Relaxed structures from a DFT study of Br on Se's site in free-standing monolayer 2H-MoSe2

They can include metastable forms and reference structures, such as a clean host or a free molecule. Learned potentials proposed many of the starting structures, and made any amorphous part.

A slab (BrMo36Se71, charge -1), relaxed in r2SCAN+rVV10:
108
Lattice="19.822 0 0 -9.911 17.1663 0 0 0 19" pbc="T T F"
Se 3.337 1.9 7.549
Se -0.021 1.903 7.635
Se 6.624 1.902 7.595
Se 9.921 1.905 7.617
Se 13.226 1.904 7.637
Se 1.656 4.788 7.563
Se 4.964 4.774 7.588
Se 8.27 4.77 7.607
Se 11.574 4.768 7.631
Se 14.874 4.763 7.647
Se -3.298 7.607 7.649
Se -0.009 7.618 7.621
Se 3.305 7.644 7.596
Se 6.613 7.639 7.609
Se 9.918 7.635 7.625
Se 13.221 7.629 7.639
Se -4.957 10.491 7.638
Se -1.656 10.486 7.63
Se 1.649 10.493 7.618
Se 4.957 10.499 7.619
Se 8.263 10.502 7.633
Se 11.564 10.499 7.64
Se -3.307 13.347 7.628
Se 0.001 13.35 7.622
Se -6.625 13.37 7.649
Se 3.309 13.357 7.629
Se 6.609 13.362 7.636
Se 9.909 13.364 7.649
Se -4.964 16.207 7.616
Se -1.647 16.207 7.615
Se 1.662 16.212 7.628
Se 4.974 16.221 7.648
Se 16.561 1.923 7.704
Se -1.655 4.713 7.678
Se -8.31 16.243 7.677
Se 8.303 16.245 7.712
Mo 1.687 2.856 9.139
Mo 4.963 2.857 9.236
Mo 3.306 5.729 9.236
Mo 3.31 0.031 9.264
Mo 6.609 0.001 9.262
Mo 8.261 2.86 9.263
Mo 11.562 2.856 9.284
Mo 14.847 2.868 9.311
Mo 0.018 5.708 9.274
Mo 6.612 5.724 9.254
Mo 9.912 5.722 9.276
Mo 13.218 5.721 9.297
Mo 16.51 5.706 9.317
Mo -4.952 8.582 9.296
Mo -1.643 8.581 9.289
Mo 1.653 8.58 9.266
Mo 4.954 8.583 9.265
Mo 8.259 8.585 9.277
Mo 11.565 8.585 9.29
Mo -3.301 11.445 9.289
Mo 0 11.443 9.28
Mo 3.302 11.443 9.277
Mo 6.6 11.447 9.287
Mo 9.911 11.45 9.298
Mo -6.607 11.451 9.296
Mo -4.95 14.311 9.286
Mo -1.651 14.304 9.278
Mo 1.65 14.303 9.281
Mo 4.954 14.306 9.297
Mo 8.251 14.281 9.313
Mo 11.544 14.31 9.317
Mo 0 17.165 9.275
Mo 3.305 17.163 9.296
Mo 6.6 17.163 9.334
Mo 0.002 0.099 9.387
Mo -1.593 2.819 9.387
Se 3.271 1.938 10.898
Se 6.596 1.912 10.914
Se 9.899 1.906 10.931
Se 1.666 4.707 10.885
Se 4.95 4.765 10.892
Se 8.25 4.767 10.921
Se 11.554 4.766 10.94
Se 0.017 7.614 10.931
Se 3.302 7.613 10.917
Se 6.602 7.621 10.922
Se 9.905 7.627 10.937
Se -4.952 10.494 10.949
Se -1.645 10.491 10.945
Se 1.652 10.481 10.93
Se 4.948 10.479 10.933
Se 8.253 10.485 10.942
Se -0.002 13.35 10.936
Se 3.295 13.344 10.94
Se -3.298 13.357 10.943
Se -4.959 16.236 10.925
Se -1.658 16.217 10.927
Se 1.642 16.209 10.939
Se 13.194 1.901 10.958
Se 16.479 1.906 10.982
Se -1.627 4.788 10.97
Se 14.855 4.769 10.972
Se -3.295 7.632 10.952
Se 13.214 7.632 10.95
Se 11.565 10.491 10.951
Se 6.59 13.337 10.962
Se 9.906 13.346 10.973
Se -6.601 13.363 10.951
Se -8.225 16.235 10.968
Se 4.939 16.203 10.969
Se 8.248 16.186 10.977
Br -0.249 1.784 11.451

A slab (BrMo36Se71, charge -1, net moment 2 μB), relaxed in HSE06:
108
Lattice="19.6876 0 0 -9.8438 17.05 0 0 0 19" pbc="T T F"
Se 3.319 1.871 7.763
Se 6.573 1.886 7.78
Se 9.842 1.89 7.774
Se 13.111 1.893 7.779
Se 16.368 1.897 7.775
Se 1.616 4.714 7.806
Se 4.914 4.723 7.783
Se 8.198 4.733 7.773
Se 11.476 4.738 7.774
Se 14.752 4.744 7.782
Se -1.662 4.768 7.775
Se -3.287 7.59 7.779
Se -0.005 7.583 7.778
Se 3.274 7.57 7.773
Se 6.557 7.574 7.773
Se 9.838 7.581 7.772
Se 13.119 7.584 7.774
Se -4.919 10.423 7.773
Se -1.638 10.422 7.774
Se 1.641 10.418 7.774
Se 4.921 10.42 7.771
Se 8.203 10.426 7.773
Se 11.484 10.425 7.773
Se -6.55 13.256 7.78
Se -3.271 13.257 7.774
Se 0.005 13.258 7.774
Se 3.283 13.261 7.774
Se 6.565 13.271 7.773
Se 9.851 13.275 7.783
Se -8.165 16.082 7.763
Se -4.902 16.091 7.785
Se -1.632 16.096 7.774
Se 1.639 16.099 7.774
Se 4.915 16.105 7.778
Se 8.21 16.135 7.806
Se -0.02 1.906 7.869
Mo 16.363 0.02 9.441
Mo 1.756 2.792 9.438
Mo 4.935 2.819 9.437
Mo 8.208 2.84 9.425
Mo 11.472 2.842 9.424
Mo 14.738 2.846 9.434
Mo 17.922 2.914 9.441
Mo -0.04 5.711 9.442
Mo 3.28 5.686 9.427
Mo 6.56 5.679 9.423
Mo 9.836 5.686 9.421
Mo 13.11 5.692 9.424
Mo 16.389 5.705 9.434
Mo -4.929 8.536 9.424
Mo -1.64 8.539 9.428
Mo 1.639 8.527 9.425
Mo 4.918 8.525 9.42
Mo 8.198 8.528 9.42
Mo 11.478 8.531 9.421
Mo -6.558 11.363 9.425
Mo -3.275 11.368 9.425
Mo 0.002 11.367 9.424
Mo 3.281 11.367 9.422
Mo 6.561 11.37 9.42
Mo 9.847 11.371 9.423
Mo -8.177 14.208 9.437
Mo -4.903 14.195 9.43
Mo -1.632 14.204 9.426
Mo 1.641 14.206 9.424
Mo 4.919 14.208 9.425
Mo 8.201 14.208 9.427
Mo -9.743 16.975 9.438
Mo -6.535 17.034 9.444
Mo -3.261 17.04 9.43
Mo 0.002 17.044 9.425
Mo 3.27 17.043 9.428
Se 3.339 1.86 11.125
Se 6.583 1.886 11.08
Se 9.843 1.891 11.075
Se 13.101 1.893 11.077
Se 16.345 1.898 11.106
Se 1.642 4.728 11.058
Se 4.92 4.732 11.072
Se 8.2 4.737 11.073
Se 11.473 4.74 11.072
Se 14.743 4.749 11.077
Se -1.674 4.788 11.106
Se -3.292 7.599 11.077
Se -0.003 7.597 11.086
Se 3.28 7.577 11.074
Se 6.558 7.577 11.068
Se 9.837 7.582 11.069
Se 13.116 7.586 11.072
Se -4.92 10.422 11.075
Se -1.637 10.426 11.078
Se 1.644 10.421 11.073
Se 4.922 10.419 11.069
Se 8.201 10.423 11.068
Se 11.482 10.422 11.073
Se -6.545 13.247 11.08
Se -3.267 13.254 11.08
Se 0.006 13.258 11.076
Se 3.282 13.258 11.073
Se 6.562 13.262 11.073
Se 9.846 13.264 11.072
Se -8.145 16.069 11.125
Se -4.891 16.085 11.083
Se -1.627 16.094 11.08
Se 1.637 16.097 11.078
Se 4.904 16.095 11.086
Se 8.21 16.105 11.058
Br -0.038 1.916 11.237

A slab (BrMo36Se71, charge -1), relaxed in HSE06:
108
Lattice="19.6876 0 0 -9.8438 17.05 0 0 0 19" pbc="T T F"
Se -0.001 1.896 7.583
Se 6.549 1.896 7.708
Se 9.844 1.894 7.705
Se 13.139 1.896 7.71
Se 4.927 4.74 7.707
Se 8.204 4.734 7.708
Se 11.485 4.734 7.709
Se 14.761 4.739 7.709
Se 0 7.549 7.711
Se -3.277 7.565 7.71
Se 3.277 7.566 7.709
Se 6.561 7.579 7.709
Se 9.844 7.577 7.707
Se 13.127 7.578 7.709
Se -4.922 10.419 7.706
Se -1.64 10.411 7.708
Se 1.64 10.411 7.708
Se 4.922 10.42 7.706
Se 8.201 10.42 7.709
Se 11.486 10.42 7.709
Se -6.572 13.271 7.708
Se -3.288 13.265 7.707
Se 0 13.261 7.703
Se 3.288 13.266 7.708
Se 6.571 13.271 7.71
Se 9.843 13.254 7.708
Se -4.948 16.117 7.709
Se -1.648 16.106 7.707
Se 1.649 16.106 7.708
Se 4.948 16.117 7.712
Se 3.226 1.929 7.756
Se 16.46 1.928 7.759
Se -1.643 4.672 7.759
Se 1.643 4.672 7.758
Se -8.262 16.133 7.758
Se 8.261 16.132 7.759
Mo 3.27 0.006 9.372
Mo 6.55 0.001 9.357
Mo 9.844 0.001 9.353
Mo 13.137 0 9.36
Mo 16.418 0.006 9.375
Mo -0.001 0.182 9.396
Mo -1.488 2.752 9.397
Mo 1.486 2.752 9.396
Mo 8.201 2.836 9.356
Mo 11.486 2.836 9.357
Mo 4.939 2.871 9.367
Mo 14.749 2.87 9.371
Mo 0 5.671 9.374
Mo 3.316 5.684 9.369
Mo 6.566 5.685 9.359
Mo 9.844 5.682 9.356
Mo 13.122 5.685 9.36
Mo 16.373 5.683 9.37
Mo -4.917 8.526 9.357
Mo -1.636 8.514 9.36
Mo 1.635 8.514 9.359
Mo 4.916 8.526 9.357
Mo 8.202 8.525 9.357
Mo 11.485 8.525 9.357
Mo -6.559 11.371 9.357
Mo -3.282 11.366 9.354
Mo 0 11.366 9.353
Mo 3.282 11.366 9.354
Mo 6.559 11.371 9.358
Mo 9.844 11.362 9.36
Mo -4.929 14.218 9.358
Mo -1.641 14.208 9.352
Mo 1.641 14.208 9.353
Mo 4.929 14.218 9.36
Mo 8.22 14.177 9.37
Mo 11.467 14.177 9.369
Se 3.271 1.906 11.015
Se 6.561 1.892 11.012
Se 9.843 1.891 11.005
Se 13.126 1.892 11.014
Se 16.417 1.905 11.018
Se -1.646 4.721 11.017
Se 1.646 4.72 11.015
Se 4.937 4.744 11.023
Se 8.206 4.733 11.005
Se 11.481 4.733 11.007
Se 14.75 4.745 11.025
Se -3.279 7.578 11.014
Se 0 7.565 11.016
Se 3.279 7.577 11.014
Se 6.562 7.581 11.006
Se 9.844 7.577 11.005
Se 13.125 7.582 11.007
Se -4.92 10.421 11.005
Se -1.639 10.417 11.002
Se 1.639 10.416 11.002
Se 4.919 10.42 11.006
Se 8.199 10.417 11.007
Se 11.488 10.417 11.006
Se 9.844 13.242 11.025
Se -6.562 13.263 11.014
Se -3.283 13.264 11.001
Se -0.001 13.261 11.001
Se 3.283 13.263 11.002
Se 6.562 13.262 11.015
Se -8.219 16.106 11.015
Se -4.934 16.109 11.014
Se -1.645 16.103 11.001
Se 1.643 16.102 11.002
Se 4.933 16.108 11.017
Se 8.221 16.106 11.016
Br 0.002 1.896 11.417

A slab (BrMo36Se71, charge -1), relaxed in HSE06:
108
Lattice="19.6876 0 0 -9.8438 17.05 0 0 0 19" pbc="T T F"
Se 3.323 1.862 7.77
Se 6.574 1.885 7.792
Se 9.847 1.892 7.786
Se 13.123 1.898 7.792
Se 16.396 1.906 7.808
Se 1.594 4.705 7.828
Se 4.903 4.719 7.797
Se 8.195 4.732 7.784
Se 11.477 4.739 7.788
Se -1.676 4.783 7.78
Se 14.754 4.75 7.798
Se -3.291 7.6 7.797
Se -0.011 7.59 7.791
Se 3.266 7.567 7.785
Se 6.552 7.571 7.785
Se 9.836 7.579 7.785
Se 13.118 7.586 7.789
Se -4.92 10.426 7.789
Se -1.639 10.428 7.788
Se 1.64 10.42 7.788
Se 4.918 10.417 7.784
Se 8.201 10.422 7.787
Se 11.483 10.423 7.788
Se -6.549 13.254 7.794
Se -3.268 13.258 7.788
Se 0.008 13.262 7.787
Se 3.286 13.263 7.787
Se 6.567 13.268 7.79
Se 9.852 13.268 7.799
Se -8.166 16.076 7.782
Se -4.901 16.088 7.799
Se -1.628 16.097 7.786
Se 1.646 16.103 7.788
Se 4.923 16.107 7.791
Se 8.214 16.124 7.822
Se -0.02 1.893 7.888
Mo 1.762 2.764 9.45
Mo 4.933 2.813 9.449
Mo 8.21 2.84 9.437
Mo 11.478 2.843 9.437
Mo 14.746 2.853 9.448
Mo 3.268 5.684 9.438
Mo 6.555 5.674 9.435
Mo 9.833 5.684 9.434
Mo 13.11 5.695 9.44
Mo -1.642 8.548 9.445
Mo 1.636 8.528 9.44
Mo 4.911 8.521 9.433
Mo 8.194 8.524 9.433
Mo 11.476 8.529 9.436
Mo 14.754 8.541 9.44
Mo -6.559 11.363 9.44
Mo -3.275 11.372 9.44
Mo 0.002 11.372 9.438
Mo 3.281 11.368 9.435
Mo 6.558 11.365 9.434
Mo 9.845 11.366 9.438
Mo -4.901 14.194 9.444
Mo -1.629 14.206 9.439
Mo 1.645 14.209 9.437
Mo 4.921 14.21 9.44
Mo 8.204 14.201 9.445
Mo -3.259 17.04 9.442
Mo 0.006 17.047 9.437
Mo 3.279 17.048 9.441
Mo 16.377 0.007 9.456
Mo 17.959 2.974 9.46
Mo -3.3 5.716 9.454
Mo -0.073 5.724 9.46
Mo -8.176 14.201 9.454
Mo -9.746 16.961 9.464
Mo -6.534 17.027 9.458
Se 3.345 1.85 11.144
Se 6.585 1.886 11.092
Se 9.847 1.893 11.087
Se 13.111 1.897 11.09
Se 16.369 1.911 11.101
Se 1.624 4.716 11.06
Se 4.909 4.729 11.082
Se 8.196 4.735 11.085
Se 11.472 4.74 11.085
Se -1.683 4.81 11.144
Se 14.741 4.753 11.094
Se -3.296 7.612 11.095
Se -0.006 7.608 11.106
Se 3.274 7.572 11.087
Se 6.553 7.573 11.08
Se 9.833 7.579 11.083
Se 13.113 7.587 11.088
Se -4.92 10.426 11.091
Se -1.637 10.434 11.094
Se 1.644 10.423 11.086
Se 4.919 10.415 11.082
Se 8.198 10.418 11.082
Se 11.481 10.419 11.088
Se -6.542 13.244 11.096
Se -3.264 13.257 11.094
Se 0.009 13.262 11.089
Se 3.283 13.259 11.087
Se 6.561 13.256 11.088
Se 9.848 13.256 11.09
Se -8.138 16.06 11.143
Se -4.887 16.083 11.097
Se -1.624 16.097 11.092
Se 1.642 16.101 11.089
Se 4.91 16.098 11.101
Se 8.206 16.092 11.084
Br -0.048 1.891 11.23

A slab (BrMo36Se71, charge -2, net moment 1 μB), relaxed in r2SCAN+rVV10:
108
Lattice="19.822 0 0 -9.911 17.1663 0 0 0 19" pbc="T T F"
Se 3.328 1.893 7.734
Se 6.612 1.903 7.748
Se 9.913 1.905 7.741
Se 13.212 1.909 7.748
Se 16.499 1.913 7.744
Se -1.667 4.787 7.741
Se 4.95 4.758 7.747
Se 8.257 4.767 7.74
Se 11.561 4.77 7.741
Se -3.305 7.635 7.749
Se -0.002 7.629 7.747
Se 3.299 7.625 7.742
Se 6.605 7.626 7.739
Se 9.91 7.631 7.74
Se 13.214 7.633 7.741
Se -4.951 10.493 7.741
Se -1.649 10.492 7.744
Se 1.653 10.489 7.742
Se 4.957 10.492 7.74
Se 8.262 10.497 7.739
Se 11.564 10.496 7.741
Se -3.296 13.349 7.742
Se -6.599 13.353 7.75
Se 0.005 13.351 7.743
Se 3.308 13.355 7.742
Se 6.611 13.361 7.742
Se 9.919 13.364 7.748
Se -8.233 16.199 7.733
Se -1.645 16.21 7.742
Se 1.654 16.212 7.744
Se 4.957 16.217 7.746
Se -0.017 1.916 7.833
Se 1.634 4.754 7.769
Se 14.863 4.773 7.752
Se -4.944 16.208 7.751
Se 8.266 16.238 7.77
Mo 9.912 -0.001 9.398
Mo 16.487 0.024 9.415
Mo 1.745 2.828 9.406
Mo 4.96 2.849 9.408
Mo 8.267 2.86 9.396
Mo 11.556 2.865 9.397
Mo 14.858 2.861 9.408
Mo 18.072 2.926 9.411
Mo -3.306 5.733 9.408
Mo -0.038 5.739 9.415
Mo 3.308 5.723 9.399
Mo 6.605 5.718 9.395
Mo 9.91 5.722 9.393
Mo 13.205 5.729 9.398
Mo -4.96 8.591 9.397
Mo -1.646 8.59 9.402
Mo 1.649 8.585 9.398
Mo 4.956 8.581 9.393
Mo 8.256 8.587 9.392
Mo 11.564 8.587 9.394
Mo -6.601 11.441 9.397
Mo -3.301 11.446 9.398
Mo 0.005 11.444 9.397
Mo 3.303 11.446 9.395
Mo 6.611 11.447 9.393
Mo 9.914 11.45 9.395
Mo -8.243 14.312 9.409
Mo -4.939 14.3 9.402
Mo -1.647 14.305 9.398
Mo 1.656 14.304 9.397
Mo 4.955 14.31 9.399
Mo 8.262 14.304 9.4
Mo -9.831 17.101 9.408
Mo -6.595 17.158 9.415
Mo -3.289 17.158 9.401
Mo 3.303 17.161 9.401
Se 1.655 4.765 11.039
Se 8.258 4.77 11.049
Se 6.606 7.629 11.046
Se 9.909 7.632 11.045
Se 4.959 10.491 11.045
Se 8.26 10.494 11.046
Se 11.563 10.493 11.049
Se 8.266 16.213 11.04
Se 3.346 1.886 11.094
Se 6.621 1.902 11.054
Se 9.913 1.907 11.052
Se 13.201 1.908 11.054
Se 16.479 1.914 11.081
Se -1.677 4.804 11.086
Se 4.957 4.767 11.053
Se 11.557 4.771 11.051
Se 14.853 4.778 11.056
Se -3.309 7.645 11.054
Se 0.001 7.642 11.063
Se 3.305 7.631 11.051
Se 13.21 7.636 11.051
Se -4.952 10.492 11.053
Se -1.648 10.497 11.055
Se 1.656 10.492 11.051
Se -6.594 13.344 11.055
Se -3.293 13.347 11.056
Se 0.006 13.35 11.051
Se 3.306 13.351 11.051
Se 6.608 13.352 11.051
Se 9.915 13.353 11.053
Se -8.216 16.187 11.098
Se -4.935 16.203 11.06
Se -1.642 16.209 11.056
Se 1.65 16.21 11.054
Se 4.946 16.208 11.063
Br -0.027 1.922 11.267

A slab (BrMo36Se71, charge -2, net moment 1 μB), relaxed in HSE06:
108
Lattice="19.6876 0 0 -9.8438 17.05 0 0 0 19" pbc="T T F"
Se 3.319 1.869 7.761
Se 6.571 1.885 7.783
Se 9.845 1.89 7.775
Se 13.115 1.896 7.784
Se 16.372 1.904 7.778
Se 1.609 4.709 7.815
Se 4.912 4.719 7.785
Se 8.198 4.733 7.774
Se 11.477 4.738 7.776
Se 14.753 4.743 7.789
Se -1.666 4.762 7.778
Se -3.288 7.586 7.784
Se -0.007 7.577 7.78
Se 3.272 7.569 7.774
Se 6.556 7.572 7.774
Se 9.84 7.58 7.775
Se 13.12 7.583 7.776
Se -4.918 10.42 7.775
Se -1.639 10.42 7.778
Se 1.64 10.415 7.778
Se 4.922 10.419 7.774
Se 8.205 10.428 7.774
Se 11.484 10.425 7.774
Se -6.55 13.258 7.783
Se -3.271 13.255 7.776
Se 0.006 13.257 7.777
Se 3.285 13.264 7.778
Se 6.566 13.273 7.775
Se 9.853 13.277 7.784
Se -8.162 16.083 7.762
Se -4.901 16.09 7.786
Se -1.63 16.097 7.776
Se 1.641 16.101 7.778
Se 4.919 16.108 7.78
Se 8.211 16.143 7.815
Se -0.02 1.906 7.873
Mo 16.357 0.036 9.445
Mo 1.761 2.778 9.44
Mo 4.93 2.816 9.437
Mo 8.211 2.838 9.424
Mo 11.472 2.844 9.425
Mo 14.744 2.845 9.438
Mo 17.922 2.915 9.447
Mo -0.056 5.708 9.445
Mo 3.281 5.684 9.426
Mo 6.559 5.677 9.422
Mo 9.837 5.683 9.421
Mo 13.108 5.693 9.426
Mo 16.393 5.702 9.438
Mo -1.64 8.534 9.43
Mo 1.637 8.522 9.426
Mo 4.917 8.521 9.419
Mo 8.197 8.528 9.418
Mo 11.481 8.531 9.421
Mo 14.757 8.534 9.425
Mo -6.556 11.362 9.425
Mo -3.278 11.367 9.426
Mo 0.003 11.366 9.424
Mo 3.28 11.368 9.421
Mo 6.563 11.372 9.419
Mo 9.848 11.373 9.422
Mo -8.178 14.212 9.437
Mo -4.902 14.197 9.429
Mo -1.633 14.203 9.425
Mo 1.643 14.206 9.424
Mo 4.923 14.213 9.426
Mo 8.204 14.207 9.426
Mo -9.73 16.978 9.44
Mo -6.535 17.035 9.444
Mo -3.261 17.038 9.429
Mo 0.002 17.048 9.425
Mo 3.275 17.044 9.43
Se 3.342 1.856 11.13
Se 6.582 1.885 11.076
Se 9.844 1.891 11.074
Se 13.102 1.895 11.076
Se 16.346 1.903 11.113
Se 1.637 4.724 11.052
Se 4.919 4.73 11.07
Se 8.199 4.737 11.069
Se 11.472 4.74 11.072
Se 14.742 4.75 11.078
Se -1.678 4.785 11.113
Se -3.293 7.598 11.077
Se -0.003 7.594 11.087
Se 3.28 7.576 11.071
Se 6.557 7.576 11.064
Se 9.837 7.581 11.064
Se 13.115 7.587 11.072
Se -4.919 10.421 11.074
Se -1.638 10.426 11.075
Se 1.643 10.418 11.069
Se 4.924 10.418 11.063
Se 8.202 10.425 11.064
Se 11.482 10.422 11.07
Se -6.545 13.248 11.076
Se -3.268 13.253 11.077
Se 0.007 13.257 11.073
Se 3.284 13.259 11.07
Se 6.564 13.263 11.071
Se 9.848 13.265 11.071
Se -8.14 16.069 11.129
Se -4.89 16.084 11.082
Se -1.627 16.095 11.077
Se 1.637 16.097 11.075
Se 4.906 16.097 11.087
Se 8.212 16.111 11.052
Br -0.041 1.917 11.239

A slab (BrMo36Se71, charge +1), relaxed in HSE06:
108
Lattice="19.6876 0 0 -9.8438 17.05 0 0 0 19" pbc="T T F"
Se 3.272 1.908 7.824
Se 6.56 1.897 7.804
Se 9.844 1.896 7.799
Se 13.127 1.898 7.804
Se 16.414 1.908 7.823
Se -1.649 4.721 7.823
Se 1.648 4.721 7.824
Se 4.922 4.736 7.81
Se 8.203 4.737 7.799
Se 11.484 4.737 7.799
Se 14.764 4.736 7.81
Se -3.284 7.574 7.804
Se 0 7.563 7.811
Se 3.283 7.574 7.804
Se 6.564 7.577 7.799
Se 9.844 7.577 7.798
Se 13.123 7.577 7.799
Se -4.924 10.418 7.799
Se -1.642 10.415 7.8
Se 1.641 10.415 7.8
Se 4.923 10.418 7.799
Se 8.204 10.418 7.799
Se 11.483 10.418 7.799
Se -6.567 13.261 7.804
Se -3.286 13.262 7.8
Se 0 13.261 7.799
Se 3.285 13.262 7.8
Se 6.566 13.261 7.804
Se 9.844 13.26 7.81
Se -8.22 16.102 7.824
Se -4.934 16.109 7.811
Se -1.644 16.105 7.8
Se 1.644 16.105 7.8
Se 4.933 16.109 7.811
Se 8.219 16.103 7.823
Se 0 1.894 7.867
Mo 9.843 0.001 9.449
Mo 9.844 5.684 9.45
Mo 8.204 8.524 9.45
Mo 11.483 8.524 9.45
Mo -3.283 11.366 9.449
Mo 0 11.364 9.449
Mo 3.282 11.365 9.449
Mo -1.643 14.209 9.449
Mo 1.642 14.209 9.449
Mo 3.268 0.007 9.469
Mo 6.56 0.004 9.454
Mo 13.126 0.003 9.455
Mo 16.418 0.007 9.469
Mo 4.927 2.843 9.466
Mo 8.204 2.844 9.451
Mo 11.483 2.844 9.451
Mo 14.76 2.843 9.466
Mo 1.66 2.853 9.491
Mo 18.026 2.853 9.491
Mo -0.001 5.667 9.469
Mo 3.286 5.687 9.466
Mo 6.566 5.685 9.454
Mo 13.121 5.685 9.454
Mo 16.401 5.687 9.466
Mo -1.643 8.521 9.455
Mo 1.643 8.521 9.454
Mo 4.924 8.524 9.451
Mo 14.763 8.524 9.451
Mo 6.564 11.364 9.451
Mo 9.844 11.362 9.454
Mo 13.123 11.364 9.451
Mo -4.927 14.208 9.455
Mo 4.926 14.207 9.455
Mo 8.202 14.202 9.466
Mo 11.485 14.202 9.466
Mo 9.843 17.026 9.491
Se 3.31 1.895 11.126
Se 6.575 1.894 11.108
Se 9.843 1.894 11.101
Se 13.112 1.894 11.109
Se 16.377 1.895 11.126
Se 4.935 4.743 11.113
Se 8.207 4.738 11.103
Se 11.48 4.738 11.103
Se 14.752 4.744 11.113
Se -1.657 4.76 11.126
Se 1.656 4.76 11.126
Se -3.288 7.589 11.109
Se 0 7.579 11.107
Se 3.287 7.589 11.108
Se 6.566 7.58 11.103
Se 9.843 7.577 11.101
Se 13.121 7.58 11.103
Se -4.922 10.419 11.101
Se -1.641 10.42 11.101
Se 1.64 10.42 11.101
Se 4.922 10.419 11.101
Se 8.202 10.414 11.103
Se 11.485 10.414 11.103
Se -6.556 13.249 11.109
Se 6.556 13.25 11.108
Se 9.844 13.245 11.113
Se -3.281 13.26 11.101
Se 0 13.261 11.098
Se 3.28 13.26 11.101
Se -8.19 16.077 11.126
Se -4.921 16.102 11.107
Se -1.64 16.102 11.101
Se 1.639 16.102 11.101
Se 4.919 16.101 11.107
Se 8.189 16.077 11.126
Br 0 1.894 11.202

A slab (BrMo36Se71, net moment 1 μB), relaxed in HSE06:
108
Lattice="19.6876 0 0 -9.8438 17.05 0 0 0 19" pbc="T T F"
Se 3.312 1.887 7.778
Se 6.571 1.891 7.79
Se 9.844 1.89 7.784
Se 13.118 1.892 7.79
Se 16.383 1.894 7.785
Se -1.647 4.74 7.81
Se 1.638 4.736 7.81
Se 4.925 4.729 7.793
Se 8.205 4.734 7.783
Se 11.481 4.735 7.785
Se 14.759 4.731 7.795
Se -3.284 7.578 7.79
Se -0.001 7.579 7.79
Se 3.282 7.577 7.787
Se 6.563 7.576 7.785
Se 9.843 7.579 7.784
Se 13.122 7.577 7.786
Se -4.925 10.422 7.786
Se -1.642 10.419 7.787
Se 1.641 10.419 7.787
Se 4.924 10.422 7.785
Se 8.205 10.422 7.787
Se 11.482 10.422 7.787
Se -6.568 13.266 7.794
Se -3.283 13.261 7.787
Se 0 13.26 7.785
Se 3.284 13.262 7.786
Se 6.568 13.267 7.793
Se 9.844 13.269 7.801
Se -8.221 16.115 7.819
Se -4.925 16.102 7.799
Se -1.641 16.1 7.786
Se 1.642 16.101 7.786
Se 4.927 16.104 7.799
Se 8.223 16.117 7.818
Se 0.003 1.929 7.871
Mo 13.119 -0.001 9.441
Mo 4.937 2.828 9.449
Mo 8.21 2.84 9.436
Mo 11.477 2.84 9.437
Mo 3.294 5.69 9.442
Mo 6.568 5.681 9.436
Mo 9.842 5.683 9.434
Mo 13.116 5.682 9.438
Mo 16.388 5.69 9.446
Mo -1.641 8.529 9.44
Mo 1.64 8.528 9.439
Mo 4.924 8.528 9.434
Mo 8.204 8.526 9.434
Mo 11.482 8.526 9.435
Mo 14.761 8.529 9.436
Mo -3.282 11.368 9.436
Mo 0 11.367 9.436
Mo 3.282 11.368 9.435
Mo 6.564 11.368 9.438
Mo 9.843 11.366 9.442
Mo 13.122 11.368 9.438
Mo -4.92 14.204 9.442
Mo -1.64 14.207 9.436
Mo 1.641 14.207 9.436
Mo 4.921 14.205 9.442
Mo -3.274 17.047 9.441
Mo 0 17.047 9.436
Mo 3.283 0.002 9.458
Mo 16.407 0.005 9.458
Mo 1.752 2.825 9.455
Mo 14.75 2.831 9.451
Mo 17.947 2.839 9.46
Mo -0.008 5.705 9.454
Mo -8.201 14.209 9.455
Mo 8.201 14.209 9.455
Mo 9.845 17.038 9.486
Se 3.337 1.876 11.137
Se 6.583 1.89 11.093
Se 9.844 1.89 11.088
Se 13.105 1.891 11.094
Se 16.355 1.882 11.132
Se 4.933 4.738 11.089
Se 8.207 4.736 11.086
Se 11.477 4.736 11.087
Se 14.749 4.739 11.093
Se -1.666 4.76 11.095
Se 1.661 4.752 11.087
Se -3.29 7.588 11.089
Se 0 7.594 11.099
Se 3.288 7.585 11.088
Se 6.564 7.578 11.083
Se 9.842 7.578 11.084
Se 13.121 7.579 11.085
Se -4.923 10.421 11.086
Se -1.642 10.423 11.088
Se 1.642 10.423 11.086
Se 4.922 10.419 11.085
Se 8.202 10.416 11.088
Se 11.484 10.417 11.088
Se -6.556 13.254 11.095
Se -3.277 13.258 11.089
Se 0 13.26 11.086
Se 3.278 13.258 11.088
Se 6.556 13.254 11.095
Se 9.843 13.252 11.1
Se -8.188 16.088 11.113
Se -4.911 16.095 11.094
Se -1.636 16.098 11.089
Se 1.637 16.098 11.088
Se 4.913 16.097 11.094
Se 8.189 16.089 11.113
Br -0.003 1.911 11.222
